Relaxed surfaces of GaMgAlO4 (Imma)

Miller indices refer to the conventional cell with roughly a = 5.7 Å, b = 5.8 Å, c = 8.1 Å. A slab's termination, or an adsorbate's site, needn't be the most stable one. Unless it was free, the lattice is the bulk crystal's, which may come from another functional.

A (001) slab (6 Al, 6 Ga, 6 Mg and 24 O atoms), relaxed in r2SCAN:
42
Lattice="5.7246 0 0 0 5.784 0 0 0 26.554" pbc="T T F"
O 0.066 2.823 6.99
O 2.796 2.823 6.99
Al 4.293 2.824 7.702
Ga 1.431 2.823 8.114
O 4.293 1.44 9.02
O 4.293 4.208 9.019
Mg 2.895 5.716 9.145
Mg 5.692 5.716 9.145
O 1.431 1.307 9.32
O 1.431 4.34 9.319
Ga 4.293 2.824 10.298
Al 1.431 1.362 11.197
Al 1.431 4.285 11.197
O 0.1 5.716 11.218
O 2.762 5.716 11.218
O 0.146 2.824 11.259
O 2.716 2.824 11.259
Ga 4.293 5.715 12.348
O 1.431 1.413 13.111
O 1.431 4.234 13.111
Mg 0 2.824 13.277
Mg 2.862 2.824 13.277
O 4.293 1.413 13.443
O 4.293 4.234 13.443
Ga 1.431 5.715 14.206
O 3.009 2.824 15.296
O 5.578 2.824 15.296
O 2.962 5.716 15.336
O 5.625 5.716 15.336
Al 4.293 1.362 15.357
Al 4.293 4.285 15.357
Ga 1.431 2.824 16.256
O 4.293 1.307 17.234
O 4.293 4.34 17.235
Mg 0.032 5.716 17.409
Mg 2.83 5.716 17.409
O 1.431 1.44 17.534
O 1.431 4.208 17.535
Ga 4.293 2.823 18.44
Al 1.431 2.824 18.852
O 2.929 2.823 19.564
O 5.658 2.823 19.564

A (001) slab (6 Al, 6 Ga, 6 Mg and 24 O atoms), relaxed in r2SCAN with the first 14 atoms held:
42
Lattice="5.7246 0 0 0 5.784 0 0 0 25.4582" pbc="T T F"
Ga 1.431 2.892 11.238
O 4.293 1.404 12.019
O 4.293 4.38 12.019
Mg 0 0 12.176
Mg 2.862 0 12.176
O 1.431 1.404 12.332
O 1.431 4.38 12.332
Ga 4.293 2.892 13.113
O 0.121 0 14.22
O 2.742 0 14.22
Al 1.431 1.446 14.215
O 0.121 2.892 14.209
O 2.742 2.892 14.209
Al 1.431 4.338 14.215
Ga 4.293 0 7.312
O 1.431 1.478 7.919
O 1.431 4.306 7.919
Mg 0.101 2.892 8.117
Mg 2.761 2.892 8.117
O 4.293 1.572 8.208
O 4.293 4.212 8.208
Ga 1.431 0 8.975
O 3.01 0 10.095
O 5.577 0 10.095
O 2.99 2.892 10.143
O 5.597 2.892 10.143
Al 4.293 1.455 10.161
Al 4.293 4.329 10.161
Ga 4.293 0 15.264
O 1.431 1.474 16.129
O 1.431 4.31 16.129
O 4.293 1.488 16.31
Mg 0.013 2.892 16.284
Mg 2.849 2.892 16.284
O 4.293 4.296 16.31
Ga 1.431 0 17.309
Al 4.293 1.371 18.134
Al 4.293 4.413 18.134
O 3.042 0 18.304
O 5.545 0 18.304
O 3.209 2.892 18.331
O 5.378 2.892 18.331

A (110) slab (12 Al, 12 Ga, 12 Mg and 48 O atoms), relaxed in r2SCAN:
84
Lattice="8.1379 0 0 0 8.156 0 0 0 26.5261" pbc="T T F"
O 6.164 0.226 8.048
O 6.018 3.864 8.008
O 1.849 4.281 8.015
Ga 7.745 4.385 8.007
Mg 8.126 0.078 8.096
O 7.995 2.275 8.123
Mg 3.978 4.08 8.125
O 1.872 7.882 8.139
O 3.9 6.044 8.203
O 0.051 6.13 8.255
Al 6.016 1.988 8.365
O 4.229 2.157 8.383
Al 2.089 6.163 8.354
Ga 5.029 7.262 9.022
Ga 1.205 2.987 9.229
Mg 2.045 0.007 10.113
O 8.049 4.226 10.066
O 4.055 0.154 10.228
Al 4.066 2.036 10.19
O 6.02 2.087 10.23
O 4.002 3.956 10.189
Mg 5.967 4.135 10.222
O 1.867 6.105 10.213
Al 8.072 6.226 10.221
O 8.134 8.075 10.159
O 6.163 6.155 10.264
O 2.151 1.997 10.365
Ga 7.097 0.951 11.27
Ga 3.004 5.041 11.273
O 7.994 6.13 12.138
Mg 4.041 0.008 12.225
O 2.027 0.152 12.205
O 3.949 2.049 12.184
Mg 8.083 4.079 12.204
O 6.083 4.254 12.207
Al 6.053 6.144 12.231
O 0.056 2.048 12.341
Al 2.008 2.028 12.283
O 1.935 3.918 12.27
O 4.114 6.125 12.337
O 6.044 8.011 12.306
Ga 5.033 3.147 13.273
Ga 0.965 7.225 13.253
O 1.885 2.047 14.19
O 8.092 3.933 14.22
Al 3.991 6.106 14.243
O 5.942 6.126 14.185
Mg 6.054 0.001 14.322
O 8.053 0.175 14.32
Al 8.084 2.066 14.295
Mg 1.958 4.086 14.301
O 3.971 4.23 14.321
O 2.049 6.127 14.343
O 4.064 7.996 14.256
O 6.143 2.052 14.388
Ga 2.994 0.963 15.254
Ga 7.04 5.029 15.257
O 3.848 6.075 16.161
Mg 0.032 0.057 16.304
O 4.131 2.027 16.313
Al 6.064 2.148 16.305
O 7.974 2.077 16.262
O 1.943 4.232 16.299
Al 1.933 6.114 16.336
O 8.116 6.165 16.296
O 1.997 8.034 16.337
O 6.002 3.997 16.368
Mg 3.954 4.085 16.413
O 6.087 0.148 16.46
Ga 4.793 7.065 17.297
Ga 0.97 3.184 17.504
O 1.769 6.235 18.143
Al 3.91 2.085 18.172
Al 8.12 6.066 18.162
O 2.099 1.966 18.323
O 5.948 2.052 18.271
Mg 2.021 0.002 18.401
O 4.126 3.804 18.387
Mg 6.01 4.156 18.43
O 6.141 6.353 18.404
O 4.15 0.203 18.511
Ga 6.391 0.307 18.52
O 7.973 4.304 18.478
O 8.118 7.942 18.518

A (121) slab (10 Al, 10 Ga, 10 Mg and 40 O atoms), relaxed in r2SCAN with the first 24 atoms held:
70
Lattice="5.7608 0 0 2.87 9.578 0 0 0 26.5159" pbc="T T F"
Al 2.864 6.97 11.507
O 4.245 5.688 12.014
O 5.656 0.746 12.148
O 7.313 5.735 12.054
O 2.929 0.863 12.221
Ga 5.684 2.568 12.45
Mg 2.857 4.363 12.731
Mg 4.292 9.152 12.731
Al 7.173 9.152 12.731
Ga 5.791 6.158 13.012
O 2.785 7.863 13.241
O 5.819 7.98 13.314
O 1.47 3.038 13.448
O 4.162 2.991 13.408
Al 2.851 1.755 13.955
O 1.539 0.52 14.501
O 4.232 0.473 14.462
O 2.753 5.108 14.595
O 5.787 5.226 14.668
Ga 2.78 6.931 14.897
Al 1.399 3.937 15.178
Mg 4.279 3.937 15.178
Mg 5.714 8.726 15.178
Ga 5.778 0.943 15.46
O 4.102 6.177 6.903
O 2.782 1.532 7.156
O 5.852 1.597 7.485
Mg 5.529 5.195 7.683
Mg 4.295 0.407 7.793
Ga 2.79 3.162 7.87
Al 1.466 0.529 7.977
O 1.243 3.975 8.317
Ga 3.464 7.063 8.26
O 2.966 8.794 8.3
O 5.612 8.799 8.384
O 4.353 3.837 8.528
Al 5.702 2.569 9.017
O 5.615 6.019 9.541
O 1.4 1.418 9.635
O 4.393 1.358 9.619
O 2.953 6.085 9.776
Ga 5.735 7.859 9.994
Mg 7.156 4.85 10.234
Mg 5.736 0.021 10.29
Al 4.316 4.805 10.324
Ga 2.944 1.805 10.663
O 5.673 3.531 10.728
O 2.926 3.648 10.794
O 4.164 8.214 10.907
O 7.262 8.255 10.97
O 2.793 2.653 15.663
O 5.813 2.78 15.74
O 4.348 7.31 15.726
O 7.045 7.365 15.828
Al 5.669 6.216 16.453
O 7.064 4.857 16.889
O 5.741 0.023 17.034
O 4.412 4.832 17.003
O 5.638 9.495 17.174
Ga 2.927 1.737 17.449
Ga 2.858 5.557 17.546
Mg 5.741 3.516 17.678
Mg 7.182 8.269 17.668
O 5.646 7.076 18.042
Al 4.345 8.292 18.107
O 1.416 2.341 18.288
O 2.904 7.134 18.271
O 4.519 2.078 18.35
Al 5.99 1.049 18.539
O 3.785 9.338 19.403

A (011) slab (6 Al, 6 Ga, 6 Mg and 24 O atoms), relaxed in r2SCAN with the first 18 atoms held:
42
Lattice="5.7608 0 0 2.8571 5.0023 0 0 0 28.3712" pbc="T T F"
O 2.949 0.089 11.846
O 1.539 2.516 11.846
O 4.232 2.456 11.834
O 8.533 4.953 11.84
Ga 5.778 3.354 12.474
Mg 2.844 1.651 13.107
Ga 8.528 4.95 13.74
O 1.457 0.846 14.38
O 4.149 0.786 14.368
O 2.74 3.213 14.368
O 5.774 3.351 14.374
Mg 4.266 2.476 15.45
Al 7.147 2.476 15.45
Al 5.695 4.978 15.45
O 2.759 1.602 16.526
O 5.793 1.74 16.531
O 7.076 4.107 16.519
O 4.384 4.167 16.531
O 7.354 2.851 7.546
O 6.123 4.972 7.546
Ga 2.506 1.455 8.067
Mg 8.109 4.707 8.221
Ga 5.81 3.373 8.848
O 5.596 1.52 9.41
O 4.095 4.105 9.41
O 2.913 1.691 9.835
O 7.209 4.185 9.861
Mg 1.372 0.796 10.726
Al 4.294 0.82 10.768
Al 2.842 3.322 10.768
Ga 8.612 4.999 17.108
Mg 5.711 3.315 17.853
Ga 2.75 1.596 18.416
O 8.569 4.974 18.918
O 4.234 2.458 19.146
O 7.058 2.423 19.196
O 5.605 4.927 19.196
Al 5.705 1.628 20.168
Al 4.243 4.147 20.168
Mg 7.129 4.138 20.348
O 5.494 3.189 21.1
O 0.202 0.117 21.187
